Relaxed structures from a DFT study of C on O's site next to interstitial F in SiO2 (P3221)

They can include metastable forms, forms that only their symmetry keeps from distorting, and reference structures, such as a clean host or a free molecule. Many lattices were held, and may come from another functional. Learned potentials proposed many of the starting structures, and made any amorphous part.

A supercell with the defect (1 C, 1 F, 47 O and 24 Si atoms, charge +1), relaxed in r2SCAN:
73
Lattice="0 -8.5203 -5.416 0 8.5203 -5.416 9.8384 0 -5.416" pbc="T T T"
O 8.151 0.616 -13.812
O 8.756 3.121 -13.295
O 6.379 -1.214 -13.163
Si 9.587 -4.26 -12.654
Si 7.277 0 -12.606
Si 9.695 4.251 -12.629
O 8.689 -3.078 -12.024
O 6.28 1.109 -11.985
O 8.751 5.403 -12.005
O 3.19 -0.628 -11.452
O 5.82 3.624 -11.478
O 8.259 -0.544 -11.444
Si 3.734 -2.004 -10.81
Si 8.719 -1.969 -10.847
Si 6.249 2.2 -10.801
Si 8.678 6.507 -10.827
O 7.676 -6.025 -10.203
O 5.203 -1.752 -10.186
O 7.705 2.411 -10.177
O 2.735 2.605 -10.212
O 7.716 -2.436 -9.67
O 0.307 1.737 -9.669
O 5.177 1.784 -9.678
O 2.755 -2.51 -9.612
O 7.708 5.965 -9.647
Si 6.25 -2.227 -9.061
Si 8.681 -6.524 -9.039
Si 1.26 -2.266 -9.031
Si 8.696 1.946 -8.991
Si 3.714 2.041 -9.044
Si 6.286 6.25 -8.954
O 5.765 -3.656 -8.449
O 0.677 -3.647 -8.422
O 8.205 0.54 -8.373
O 3.15 0.652 -8.444
O 5.647 4.879 -8.403
O 3.955 -5.529 -7.888
O 1.365 -1.176 -7.83
O 6.263 -1.167 -7.843
O 3.794 3.121 -7.85
O 8.667 3.09 -7.847
Si 4.957 -4.427 -7.32
Si 2.264 0.029 -7.25
Si 7.228 -0.025 -7.218
Si 4.739 4.26 -7.208
F 2.557 -3.456 -6.734
O 6.302 1.164 -6.653
O 1.403 -7.312 -6.611
O 3.802 5.398 -6.555
C 3.781 -3.203 -6.458
O 1.329 1.125 -6.547
O 3.295 -0.553 -6.109
O 0.663 -4.874 -6.048
O 8.107 -0.634 -6.012
O 0.771 3.634 -6.032
O 5.681 3.639 -6.049
Si 6.231 2.243 -5.456
Si 1.271 -6.231 -5.423
Si 1.295 2.255 -5.387
Si 3.822 -1.763 -5.208
O 0.363 -1.814 -4.809
O 2.776 2.47 -4.776
O 0.305 6.789 -4.794
O 5.313 -1.617 -4.682
O 5.233 1.655 -4.32
O 0.337 1.764 -4.184
O 2.814 -2.34 -4.106
Si 3.787 1.893 -3.662
Si 1.28 -2.233 -3.551
O 3.232 0.526 -3.007
O 0.823 -3.647 -2.943
O 1.265 -1.105 -2.4
Si 2.277 -0.001 -1.796

A supercell with the defect (1 C, 1 F, 47 O and 24 Si atoms, charge +1), relaxed in HSE06:
73
Lattice="0 -8.5203 -5.416 0 8.5203 -5.416 9.8384 0 -5.416" pbc="T T T"
O 8.152 0.633 -13.801
O 8.765 3.135 -13.306
O 6.384 -1.204 -13.179
Si 9.592 -4.26 -12.654
Si 7.281 0.001 -12.608
Si 9.703 4.253 -12.629
O 8.695 -3.089 -12.013
O 6.285 1.097 -11.974
O 8.764 5.396 -11.993
O 3.196 -0.639 -11.463
O 8.262 -0.556 -11.457
O 5.829 3.612 -11.482
Si 3.727 -2.011 -10.811
Si 8.715 -1.974 -10.848
Si 6.245 2.192 -10.798
Si 8.674 6.502 -10.824
O 7.658 -6.021 -10.189
O 5.186 -1.755 -10.173
O 7.691 2.404 -10.162
O 2.72 2.604 -10.2
O 7.702 -2.432 -9.682
O 0.289 1.737 -9.682
O 5.161 1.783 -9.689
O 7.696 5.96 -9.655
O 2.737 -2.511 -9.627
Si 6.246 -2.218 -9.061
Si 8.675 -6.515 -9.039
Si 1.255 -2.258 -9.029
Si 3.709 2.045 -9.044
Si 8.694 1.951 -8.988
Si 6.283 6.252 -8.955
O 0.678 -3.634 -8.413
O 5.774 -3.64 -8.434
O 8.22 0.548 -8.36
O 3.152 0.662 -8.435
O 5.649 4.888 -8.392
O 3.977 -5.525 -7.899
O 6.272 -1.152 -7.856
O 3.8 3.129 -7.86
O 8.673 3.098 -7.854
O 1.378 -1.171 -7.834
Si 4.977 -4.432 -7.321
Si 2.274 0.028 -7.247
Si 7.237 -0.023 -7.218
Si 4.742 4.259 -7.207
F 2.578 -3.474 -6.744
O 1.414 -7.32 -6.602
O 6.316 1.162 -6.65
C 3.782 -3.217 -6.458
O 1.343 1.115 -6.533
O 3.806 5.388 -6.547
O 0.669 -4.884 -6.06
O 3.306 -0.564 -6.12
O 5.678 3.629 -6.056
O 8.105 -0.646 -6.017
O 0.777 3.622 -6.044
Si 6.227 2.239 -5.458
Si 1.265 -6.236 -5.422
Si 1.294 2.252 -5.385
Si 3.817 -1.766 -5.209
O 0.348 -1.814 -4.798
O 2.764 2.475 -4.76
O 0.288 6.797 -4.777
O 5.302 -1.629 -4.68
O 5.218 1.647 -4.339
O 0.325 1.769 -4.194
O 2.8 -2.338 -4.12
Si 3.786 1.896 -3.663
Si 1.277 -2.225 -3.551
O 3.238 0.536 -2.999
O 0.828 -3.634 -2.933
O 1.272 -1.095 -2.408
Si 2.284 0 -1.796

A supercell with the defect (1 C, 1 F, 47 O and 24 Si atoms, charge +1), relaxed in PBEsol:
73
Lattice="0 -8.5203 -5.416 0 8.5203 -5.416 9.8384 0 -5.416" pbc="T T T"
O 8.147 0.591 -13.834
O 8.742 3.103 -13.275
O 6.359 -1.226 -13.142
Si 9.578 -4.26 -12.653
Si 7.269 0.001 -12.607
Si 9.685 4.25 -12.626
O 8.669 -3.067 -12.038
O 6.266 1.127 -12.005
O 8.731 5.415 -12.022
O 5.825 3.651 -11.459
O 3.187 -0.603 -11.436
O 8.255 -0.523 -11.428
Si 3.736 -1.993 -10.809
Si 8.72 -1.963 -10.847
Si 6.257 2.21 -10.801
Si 8.679 6.514 -10.828
O 7.697 -6.012 -10.219
O 5.22 -1.735 -10.201
O 7.731 2.42 -10.196
O 2.753 2.615 -10.228
O 7.733 -2.445 -9.65
O 0.326 1.723 -9.656
O 5.197 1.777 -9.661
O 2.772 -2.514 -9.595
O 7.726 5.956 -9.629
Si 6.251 -2.231 -9.059
Si 8.686 -6.534 -9.04
Si 1.262 -2.268 -9.032
Si 8.703 1.937 -8.99
Si 3.72 2.037 -9.045
Si 6.288 6.245 -8.952
O 5.756 -3.675 -8.471
O 3.148 0.632 -8.464
O 0.675 -3.663 -8.435
O 8.203 0.516 -8.391
O 5.643 4.86 -8.419
O 3.944 -5.55 -7.864
O 1.345 -1.183 -7.816
O 6.245 -1.181 -7.823
O 3.777 3.109 -7.831
O 8.652 3.075 -7.83
Si 4.948 -4.425 -7.315
Si 2.258 0.031 -7.253
Si 7.218 -0.023 -7.217
Si 4.73 4.262 -7.206
F 2.543 -3.458 -6.739
O 6.288 1.183 -6.675
O 1.39 -7.295 -6.637
O 1.315 1.141 -6.562
O 3.783 5.413 -6.57
C 3.769 -3.201 -6.46
O 3.296 -0.537 -6.102
O 0.66 -4.852 -6.029
O 8.101 -0.611 -5.993
O 0.766 3.657 -6.009
O 5.678 3.663 -6.03
Si 6.237 2.253 -5.457
Si 1.276 -6.226 -5.424
Si 1.301 2.264 -5.383
Si 3.826 -1.765 -5.209
O 0.38 -1.807 -4.825
O 2.797 2.484 -4.79
O 0.322 6.799 -4.813
O 5.33 -1.607 -4.695
O 5.256 1.644 -4.306
O 0.36 1.752 -4.164
O 2.828 -2.353 -4.088
Si 3.794 1.885 -3.662
Si 1.281 -2.241 -3.551
O 0.818 -3.67 -2.957
O 3.23 0.501 -3.029
O 1.248 -1.117 -2.385
Si 2.27 0 -1.8

A supercell with the defect (1 C, 1 F, 47 O and 24 Si atoms, charge +1), relaxed in RPBE:
73
Lattice="0 -8.5203 -5.416 0 8.5203 -5.416 9.8384 0 -5.416" pbc="T T T"
O 8.135 0.573 -13.845
O 8.727 3.092 -13.264
O 6.345 -1.243 -13.123
Si 9.566 -4.263 -12.652
Si 7.257 -0.003 -12.604
Si 9.676 4.25 -12.629
O 8.656 -3.06 -12.045
O 6.245 1.129 -12.012
O 8.714 5.426 -12.041
O 5.835 3.67 -11.452
O 3.193 -0.585 -11.426
O 8.256 -0.508 -11.418
Si 3.741 -1.987 -10.807
Si 8.728 -1.956 -10.846
Si 6.262 2.215 -10.802
Si 8.679 6.52 -10.832
O 7.711 -6.008 -10.233
O 5.237 -1.727 -10.212
O 7.749 2.425 -10.217
O 2.762 2.616 -10.237
O 2.785 -2.519 -9.582
O 7.754 -2.449 -9.636
O 0.337 1.704 -9.639
O 5.213 1.777 -9.647
O 7.736 5.947 -9.624
Si 6.259 -2.239 -9.06
Si 8.685 -6.544 -9.039
Si 1.262 -2.273 -9.033
Si 8.704 1.932 -8.994
Si 3.722 2.031 -9.044
Si 6.29 6.239 -8.951
O 5.766 -3.7 -8.495
O 3.156 0.613 -8.474
O 0.671 -3.677 -8.444
O 8.194 0.504 -8.403
O 5.634 4.844 -8.439
O 3.936 -5.553 -7.845
O 1.325 -1.18 -7.812
O 6.229 -1.196 -7.808
O 3.758 3.101 -7.819
O 8.63 3.071 -7.828
Si 4.956 -4.424 -7.318
Si 2.25 0.035 -7.255
Si 7.207 -0.024 -7.218
Si 4.721 4.262 -7.209
F 2.553 -3.457 -6.726
O 6.266 1.187 -6.684
O 1.371 -7.295 -6.645
O 1.306 1.159 -6.575
O 3.77 5.42 -6.578
C 3.789 -3.186 -6.462
O 3.291 -0.519 -6.09
O 0.638 -4.852 -6.012
O 8.102 -0.593 -5.984
O 0.762 3.678 -5.996
O 5.684 3.681 -6.027
Si 6.239 2.26 -5.46
Si 1.272 -6.229 -5.42
Si 1.303 2.276 -5.381
Si 3.835 -1.751 -5.205
O 0.399 -1.797 -4.838
O 2.807 2.504 -4.792
O 0.333 6.803 -4.827
O 5.345 -1.585 -4.699
O 5.267 1.647 -4.294
O 0.373 1.745 -4.154
O 2.847 -2.364 -4.079
Si 3.796 1.889 -3.658
Si 1.289 -2.25 -3.554
O 0.818 -3.688 -2.973
O 3.23 0.494 -3.036
O 1.242 -1.13 -2.376
Si 2.266 0 -1.799
